Relaxed structures: Fm-3m CaO(100) on Fm-3m PbTe(100)

2 cells of CaO(100) on 1 of PbTe(100), with [010] along [011]; the film is strained by −4.0% and −4.0% in the plane and +2.2% along its normal. The learned potential PET-MAD placed the film on the substrate, for up to three pairs of terminations. DFT then relaxed up to 6 Å on each side of the interface, with the rest of the substrate held and the rest of the film rigid, and the same atoms of each slab alone.

The interface (16 Ca, 16 O, 7 Pb and 7 Te atoms), relaxed in r2SCAN+rVV10:
46
Lattice="4.6017 0 0 0 4.6017 0 0 0 53.76" pbc="T T F"
Te 2.296 2.303 7.038
Pb 4.596 0.011 7.188
Pb 2.304 2.302 10.16
Te 0 4.597 10.26
Pb 0 0 13.553
Te 2.301 2.301 13.553
Te 0 0 16.807
Pb 2.301 2.301 16.807
Pb 0 0 20.061
Te 2.301 2.301 20.061
Pb 2.327 2.299 23.338
Te 0.032 4.598 23.34
Te 2.377 2.293 26.532
Pb 0.193 4.586 26.527
O 0.348 4.573 29.414
Ca 0.368 2.272 29.578
Ca 2.653 4.571 29.575
O 2.672 2.271 29.81
O 0.366 2.271 32.039
O 2.661 4.572 32.038
Ca 2.666 2.271 32.065
Ca 0.361 4.572 32.056
Ca 0.365 2.271 34.492
O 2.666 2.271 34.492
O 0.365 4.572 34.492
Ca 2.666 4.572 34.492
O 0.365 2.271 36.942
Ca 2.666 2.271 36.942
Ca 0.365 4.572 36.942
O 2.666 4.572 36.942
Ca 0.365 2.271 39.392
O 2.666 2.271 39.392
O 0.365 4.572 39.392
Ca 2.666 4.572 39.392
O 0.365 2.271 41.841
Ca 2.666 2.271 41.841
Ca 0.365 4.572 41.841
O 2.666 4.572 41.841
Ca 0.368 2.272 44.282
O 2.666 2.271 44.264
O 0.365 4.572 44.264
Ca 2.669 4.573 44.282
O 0.365 2.268 46.666
Ca 2.667 2.269 46.714
Ca 0.366 4.57 46.714
O 2.666 4.569 46.666

The strained slab of Fm-3m CaO(100) alone (16 Ca and 16 O atoms), relaxed in r2SCAN+rVV10:
32
Lattice="4.6017 0 0 0 4.6017 0 0 0 30.24" pbc="T T F"
Ca 0.388 2.267 6.587
O 2.689 2.267 6.617
O 0.388 4.568 6.617
Ca 2.689 4.568 6.59
O 0.387 2.268 8.997
Ca 2.688 2.268 9.009
Ca 0.387 4.569 9.009
O 2.688 4.569 8.997
Ca 0.387 2.269 11.444
O 2.688 2.269 11.444
O 0.387 4.569 11.444
Ca 2.688 4.569 11.444
O 0.387 2.269 13.894
Ca 2.688 2.269 13.894
Ca 0.387 4.569 13.894
O 2.688 4.569 13.894
Ca 0.387 2.269 16.344
O 2.688 2.269 16.344
O 0.387 4.569 16.344
Ca 2.688 4.569 16.344
O 0.387 2.269 18.794
Ca 2.688 2.269 18.794
Ca 0.387 4.569 18.794
O 2.688 4.569 18.794
Ca 0.391 2.27 21.234
O 2.688 2.269 21.217
O 0.388 4.569 21.217
Ca 2.691 4.571 21.234
O 0.387 2.266 23.618
O 2.688 4.567 23.618
Ca 2.689 2.266 23.666
Ca 0.388 4.567 23.666
